Relaxed surfaces of BaFe4Mn2O11 (P63/mmc)

Miller indices refer to the conventional cell with roughly a = 5.8 Å, c = 13.4 Å. A slab's termination, or an adsorbate's site, needn't be the most stable one. Unless it was free, the lattice is the bulk crystal's, which may come from another functional.

A (0001) slab (4 Ba, 16 Fe, 8 Mn and 44 O atoms, net moment 15 μB), relaxed in r2SCAN+U with the first 28 atoms held:
72
Lattice="5.813 0 0 0 10.0683 0 0 0 27.5435" pbc="T T F"
Mn 0 0 11.747
Mn 2.906 5.034 11.747
O 1.255 0.725 13.097
O 4.557 0.725 13.097
Fe 2.906 1.678 13.097
Ba 0 3.356 13.097
O 2.906 3.584 13.097
O 1.651 5.759 13.097
O 4.162 5.759 13.097
Fe 0 6.712 13.097
Ba 2.906 8.39 13.097
O 0 8.619 13.097
Mn 0 0 14.447
Mn 2.906 5.034 14.447
O 2.906 1.678 15.216
O 0 6.712 15.216
O 0 1.668 15.273
O 1.462 4.2 15.273
O 4.351 4.2 15.273
O 2.906 6.702 15.273
O 1.444 9.234 15.273
O 4.369 9.234 15.273
Fe 2.906 0 16.37
Fe 1.453 2.517 16.37
Fe 4.36 2.517 16.37
Fe 0 5.034 16.37
Fe 1.453 7.551 16.37
Fe 4.36 7.551 16.37
Mn 3.05 4.975 8.282
O 2.841 3.204 8.511
O 1.408 0.834 8.563
O 4.392 0.834 8.571
O 1.512 5.816 8.606
O 4.522 5.974 8.558
O 0.031 8.387 8.619
O 5.772 3.376 8.824
O 2.927 8.362 8.822
Mn 0.004 10.047 9.243
Fe 2.901 0.058 9.541
Fe 1.464 2.54 9.684
Fe 4.284 2.536 9.695
Fe 1.481 7.459 9.674
Fe 4.395 7.493 9.708
Fe 0.032 5.039 9.778
O 5.8 1.506 10.712
O 1.3 9.33 10.689
O 4.513 9.326 10.7
O 4.282 4.225 10.829
O 2.895 1.655 10.884
O 1.499 4.199 10.881
O 0.028 6.718 10.937
O 2.923 6.672 10.88
O 0 3.355 17.38
O 2.906 8.391 17.379
O 1.465 0.845 17.517
O 4.348 0.845 17.517
O 2.906 3.342 17.518
O 1.442 5.88 17.518
O 4.371 5.88 17.518
O 0 8.378 17.517
Mn 0 0 18.512
Mn 2.906 5.035 18.512
Fe 0 3.357 19.258
Fe 2.906 8.391 19.258
O 0 1.567 19.673
Ba 2.906 1.679 19.702
O 1.55 4.251 19.673
O 4.263 4.251 19.673
O 2.906 6.602 19.673
Ba 0 6.713 19.703
O 1.357 9.286 19.673
O 4.456 9.286 19.673

A (11-20) slab (8 Ba, 32 Fe, 16 Mn and 88 O atoms, net moment 24 μB), relaxed in r2SCAN+U:
144
Lattice="10.0683 0 0 0 13.0936 0 0 0 27.4437" pbc="T T F"
O 3.751 5.707 7.841
O 6.317 7.387 7.841
O 9.14 5.38 7.979
O 0.928 7.714 7.979
Fe 7.732 6.361 8.187
Fe 2.336 6.733 8.187
O 0.637 3.246 8.28
O 9.432 9.847 8.28
O 6.032 1.486 8.833
O 4.036 11.607 8.833
O 6.563 5.113 9.014
O 3.505 7.981 9.014
Ba 3.162 3.284 9.089
Fe 5.034 6.547 9.103
Ba 6.906 9.81 9.089
O 1.655 1.023 9.291
Fe 6.71 3.15 9.33
Fe 3.358 9.943 9.33
O 8.413 12.071 9.291
Mn 0.021 1.883 9.437
Mn 9.985 4.524 9.386
O 1.616 5.499 9.35
O 8.452 7.595 9.35
Mn 0.084 8.57 9.386
Mn 10.047 11.211 9.437
Fe 5.034 0 9.468
O 8.563 3.165 9.486
O 1.506 9.928 9.486
O 4.204 5.457 10.681
O 5.864 7.636 10.681
Fe 2.37 0.152 10.76
O 4.124 1.091 10.751
O 0.754 3.433 10.763
O 9.12 5.49 10.844
O 0.948 7.604 10.844
O 9.314 9.661 10.763
O 5.944 12.003 10.751
Fe 7.698 12.942 10.76
O 9.202 1.052 10.914
O 0.866 12.041 10.914
O 5.76 3.273 10.974
Fe 2.551 6.458 10.962
Fe 7.517 6.636 10.962
O 4.309 9.821 10.974
O 6.688 1.075 12.161
Mn 5.033 1.933 12.211
O 3.591 3.283 12.183
Mn 5.018 4.623 12.195
O 6.677 5.464 12.244
O 3.391 7.63 12.244
Mn 5.051 8.47 12.195
O 6.478 9.81 12.183
Mn 5.035 11.161 12.211
O 3.38 12.018 12.161
O 1.667 1.209 12.301
Fe 1.69 3.283 12.328
Ba 8.394 3.272 12.275
O 1.686 5.4 12.348
Fe 0 6.547 12.256
O 8.382 7.693 12.348
Ba 1.674 9.821 12.275
Fe 8.378 9.81 12.328
O 8.402 11.884 12.301
Fe 0 0 12.373
O 5.746 3.267 13.453
O 4.322 9.827 13.453
Fe 7.498 0.003 13.634
O 4.175 5.45 13.648
O 5.893 7.643 13.648
Fe 2.571 13.09 13.634
O 4.215 1.1 13.674
O 5.854 11.993 13.674
O 9.209 1.096 13.795
O 9.249 5.446 13.77
Fe 2.463 6.544 13.81
Fe 7.605 6.55 13.81
O 0.82 7.647 13.77
O 0.859 11.997 13.795
O 0.712 3.28 13.991
O 9.357 9.814 13.991
O 6.72 1.147 15.096
Fe 6.725 3.263 15.116
O 6.701 5.338 15.143
Fe 5.034 6.547 15.07
O 3.367 7.756 15.143
Fe 3.344 9.83 15.116
O 3.348 11.947 15.096
Fe 5.034 0 15.187
O 1.643 1.083 15.2
Mn 10.052 1.924 15.249
Ba 3.36 3.275 15.168
Mn -0.001 4.614 15.232
Mn 0.001 8.48 15.232
Ba 6.708 9.819 15.168
Mn 0.017 11.17 15.249
O 8.425 12.011 15.2
O 8.625 3.264 15.26
O 1.654 5.472 15.283
O 8.415 7.622 15.283
O 1.444 9.83 15.26
Fe 7.585 0.089 16.482
O 0.725 3.274 16.47
O 4.168 5.495 16.53
O 5.9 7.599 16.53
O 9.343 9.82 16.47
Fe 2.483 13.005 16.482
O 4.086 1.057 16.6
O 5.982 12.036 16.6
O 5.788 3.114 16.681
O 9.158 5.456 16.693
Fe 7.405 6.395 16.683
Fe 2.664 6.699 16.683
O 0.91 7.637 16.693
O 4.28 9.98 16.681
O 9.238 1.089 16.763
O 0.83 12.004 16.763
O 3.528 3.382 17.957
Mn 5.055 4.664 18.007
Fe 0 6.547 17.976
Mn 5.013 8.43 18.007
O 6.54 9.712 17.957
O 6.65 1.048 18.093
Mn 4.95 2.023 18.058
Fe 1.676 3.396 18.114
Fe 8.392 9.697 18.114
Mn 5.118 11.071 18.058
O 3.418 12.046 18.093
O 6.689 5.524 18.152
O 3.379 7.569 18.152
Fe 0 0 18.34
O 1.529 1.434 18.43
Ba 8.196 3.263 18.354
Ba 1.872 9.83 18.354
O 8.539 11.66 18.43
O 0.998 5.061 18.61
O 9.07 8.033 18.61
O 5.671 3.301 19.164
O 4.398 9.793 19.164
Fe 2.698 0.186 19.257
Fe 7.371 12.908 19.257
O 4.106 1.167 19.464
O 5.963 11.926 19.464
O 8.785 0.84 19.603
O 1.283 12.254 19.603

A (10-11) slab (6 Ba, 24 Fe, 12 Mn and 66 O atoms, net moment 20.7 μB), relaxed in r2SCAN+U with the first 40 atoms held:
108
Lattice="5.813 0 0 2.9065 14.028 0 0 0 29.9052" pbc="T T F"
O 2.906 10.542 12.588
O 5.813 10.599 12.599
O 4.369 12.946 12.608
O 7.257 12.946 12.608
Mn 2.906 2.509 13.095
O 1.462 5.627 13.4
O 4.351 5.627 13.4
Ba 5.813 7.962 13.394
O 2.906 7.88 13.607
Fe 5.813 4.304 13.785
Fe 4.36 11.318 13.785
Fe 7.266 11.318 13.785
O 2.906 0.729 13.963
Ba 5.813 0.647 14.177
O 1.462 2.981 14.17
O 4.351 2.981 14.17
Mn 2.906 6.099 14.475
O 4.351 9.69 14.963
O 7.275 9.69 14.963
O 2.906 12.037 14.971
O 5.813 12.094 14.982
Mn 2.906 8.62 15.444
O 1.651 7.099 15.636
O 4.162 7.099 15.636
Fe 2.906 0.044 15.743
O 2.906 4.729 15.735
O 5.813 4.779 15.766
Fe 1.453 3.401 16.134
Fe 4.36 3.401 16.134
Fe 5.813 10.415 16.134
O 2.906 2.022 16.503
O 5.813 2.072 16.534
Fe 5.813 6.757 16.526
O 4.162 13.73 16.633
O 7.464 13.73 16.633
Mn 2.906 12.21 16.825
O 5.813 8.735 17.287
O 2.906 8.793 17.298
O 4.351 11.139 17.306
O 7.275 11.139 17.306
O 5.808 13.295 7.941
O 2.919 12.533 8.077
Ba 2.912 9.782 8.513
O 4.377 7.414 8.601
O 7.251 7.415 8.601
O 5.813 9.651 8.952
Fe 2.907 6.359 9.148
Fe 4.389 13.048 9.116
Fe 7.242 13.04 9.107
O 5.813 2.635 9.304
Ba 2.906 2.402 9.358
Mn 5.813 4.564 9.366
O 1.766 4.717 9.449
O 4.047 4.716 9.45
Mn 5.814 7.919 9.602
O 4.359 11.456 10.226
O 7.267 11.455 10.224
O 2.909 13.942 10.243
O 5.811 13.827 10.318
O 5.813 6.241 10.644
Mn 5.813 10.34 10.704
O 4.559 8.845 10.935
O 7.067 8.844 10.936
Fe 5.813 1.81 10.997
O 2.907 6.638 11.13
Fe 2.906 12.215 11.439
Fe 1.531 5.208 11.492
Fe 4.282 5.207 11.492
O 2.906 3.85 11.838
O 5.813 3.879 11.778
Fe 2.907 8.635 11.836
O 1.655 1.516 11.922
O 4.156 1.516 11.92
Mn 5.812 14.024 12.148
Mn 5.823 0.696 17.798
O 1.444 3.839 18.097
O 4.323 3.803 18.099
Ba 2.885 6.168 18.074
O 5.715 6.019 18.19
Fe 7.295 9.502 18.446
Fe 2.886 2.541 18.474
Fe 4.343 9.487 18.535
O 2.94 12.942 18.701
O 1.434 1.227 18.856
O 4.384 1.208 18.879
Ba 5.839 12.973 18.934
Mn 5.781 4.346 19.172
O 7.197 7.895 19.646
O 5.868 10.347 19.569
O 2.886 10.202 19.651
O 4.299 8.052 19.948
Mn 5.724 6.847 20.139
O 4.499 5.33 20.282
O 1.176 5.353 20.261
Fe 3.051 11.919 20.408
O 5.831 2.974 20.472
O 2.832 3.079 20.62
Fe 4.413 1.608 20.784
Fe 1.411 1.726 20.801
Fe 2.826 5.042 21.143
Fe 2.614 8.278 21.059
O 2.798 0.664 21.197
O 7.178 12.085 21.177
Mn 6.124 10.702 21.289
O 5.929 0.622 21.371
O 4.541 11.566 21.437
O 7.121 9.429 21.926
O 2.769 6.656 21.95

A (10-10) slab (6 Ba, 24 Fe, 12 Mn and 66 O atoms, net moment 20 μB), relaxed in r2SCAN+U with the first 43 atoms held:
108
Lattice="5.813 0 0 0 13.0936 0 0 0 30.9128" pbc="T T F"
O 0 1.097 12.944
O 2.906 1.154 12.934
Fe 2.906 3.273 12.934
O 2.906 5.392 12.934
O 0 5.45 12.944
Ba 2.906 9.82 12.934
O 0 9.82 13.163
O 1.444 7.643 13.778
O 4.369 7.643 13.778
O 1.444 11.997 13.778
O 4.369 11.997 13.778
O 1.255 3.273 13.887
O 4.557 3.273 13.887
Fe 2.906 0 14.612
Mn 0 1.923 14.612
Mn 0 4.623 14.612
Fe 2.906 6.547 14.612
Mn 0 8.47 14.612
Mn 0 11.17 14.612
O 1.255 9.82 15.337
O 4.557 9.82 15.337
O 1.444 1.097 15.446
O 4.369 1.097 15.446
O 1.444 5.45 15.446
O 4.369 5.45 15.446
O 0 3.273 16.062
Ba 2.906 3.273 16.29
O 0 7.643 16.28
O 2.906 7.701 16.29
Fe 2.906 9.82 16.29
O 2.906 11.939 16.29
O 0 11.997 16.28
Fe 1.453 0 17.129
Fe 4.36 0 17.129
Fe 1.453 6.547 17.129
Fe 4.36 6.547 17.129
O 2.906 1.097 17.979
O 0 1.154 17.968
Fe 0 3.273 17.968
O 0 5.392 17.968
O 2.906 5.45 17.979
Ba 0 9.82 17.968
O 2.906 9.82 18.197
Ba 0 9.82 7.892
Fe 0 3.273 8.238
O 2.906 9.82 8.198
O 1.73 3.273 8.7
O 4.083 3.273 8.7
O 1.429 7.656 8.713
O 4.384 7.656 8.713
O 1.429 11.985 8.713
O 4.384 11.985 8.713
Mn 2.906 8.488 9.531
Mn 2.906 11.152 9.531
Mn 2.906 1.896 9.581
Mn 2.906 4.651 9.581
Fe 0 6.776 9.558
Fe 0 12.865 9.558
O 1.363 1.047 10.304
O 4.45 1.047 10.304
O 1.363 5.5 10.304
O 4.45 5.5 10.304
O 1.636 9.82 10.306
O 4.177 9.82 10.306
O 2.906 3.273 11.115
O 2.906 7.607 11.245
O 2.906 12.033 11.245
Ba 0 3.273 11.339
O 0 7.739 11.275
Fe 0 9.82 11.265
O 0 11.901 11.275
Fe 1.46 0.005 12.081
Fe 4.353 0.005 12.081
Fe 1.46 6.542 12.081
Fe 4.353 6.542 12.081
O 1.439 7.624 18.847
O 4.374 7.624 18.847
O 1.439 12.016 18.847
O 4.374 12.016 18.847
O 1.638 3.273 18.927
O 4.175 3.273 18.927
Fe 0 0.067 19.63
Fe 0 6.48 19.63
Mn 2.906 8.483 19.637
Mn 2.906 11.157 19.637
Mn 2.906 1.959 19.695
Mn 2.906 4.588 19.695
O 1.639 9.82 20.299
O 4.174 9.82 20.299
O 1.453 1.09 20.545
O 4.36 1.09 20.545
O 1.453 5.456 20.545
O 4.36 5.456 20.545
O 2.906 3.273 21.021
Fe 0 9.82 21.217
O 2.906 7.692 21.306
O 2.906 11.949 21.306
O 0 7.902 21.549
O 0 11.738 21.549
Ba 0 3.273 21.675
Fe 1.498 6.615 22.141
Fe 4.314 6.615 22.141
Fe 1.498 13.025 22.141
Fe 4.314 13.025 22.141
O 0 0.754 22.891
O 0 5.793 22.891
O 2.906 0.473 23.19
O 2.906 6.074 23.19

A (0001) slab (4 Ba, 16 Fe, 8 Mn and 44 O atoms, net moment 14 μB), relaxed in r2SCAN+U:
72
Lattice="5.813 0 0 0 10.0683 0 0 0 28.8936" pbc="T T F"
O 1.651 5.987 7.939
O 4.162 5.987 7.939
Ba 2.906 8.325 7.876
O 0 8.584 7.977
Fe 0 6.664 8.332
Mn 2.906 5.241 9.168
Mn 0 9.824 9.417
O 0 1.562 9.973
O 1.506 4.247 9.966
O 4.307 4.247 9.966
O 1.6 9.166 10.047
O 4.213 9.166 10.047
O 2.906 1.65 10.132
O 2.906 6.773 10.102
O 0 6.751 10.209
Fe 1.447 2.531 10.992
Fe 4.366 2.531 10.992
Fe 0 4.969 11.076
Fe 2.906 0.025 11.245
Fe 1.481 7.544 11.306
Fe 4.332 7.544 11.306
O 0 3.318 12.194
O 2.906 3.358 12.201
O 1.41 0.832 12.262
O 4.403 0.832 12.262
O 1.46 5.83 12.263
O 4.353 5.83 12.263
O 0 8.438 12.268
O 2.906 8.384 12.423
Mn 0 0.024 13.12
Mn 2.906 4.992 13.07
Fe 0 3.343 14.338
O 0 1.443 14.446
Ba 2.906 1.669 14.407
O 1.648 4.286 14.411
O 4.165 4.286 14.411
O 2.906 6.477 14.448
Ba 0 6.703 14.487
O 1.258 9.321 14.482
O 4.555 9.321 14.482
Fe 2.906 8.377 14.556
Mn 2.906 5.058 15.773
Mn 0 10.027 15.824
O 0 3.35 16.471
O 1.446 0.795 16.631
O 4.367 0.795 16.631
O 2.906 3.404 16.626
O 1.497 5.866 16.632
O 4.316 5.866 16.632
O 0 8.392 16.693
O 2.906 8.352 16.699
Fe 1.426 2.509 17.588
Fe 4.387 2.509 17.588
Fe 0 5.059 17.649
Fe 2.906 10.003 17.817
Fe 1.459 7.565 17.902
Fe 4.354 7.565 17.902
O 2.906 1.717 18.684
O 0 1.739 18.791
O 1.307 4.132 18.846
O 4.506 4.132 18.846
O 0 6.684 18.761
O 2.906 6.596 18.921
O 1.4 9.281 18.928
O 4.412 9.281 18.928
Mn 2.906 4.79 19.477
Mn 0 0.207 19.725
Fe 2.906 1.629 20.561
O 2.906 3.549 20.916
O 1.255 0.953 20.955
O 4.558 0.953 20.955
Ba 0 3.291 21.017
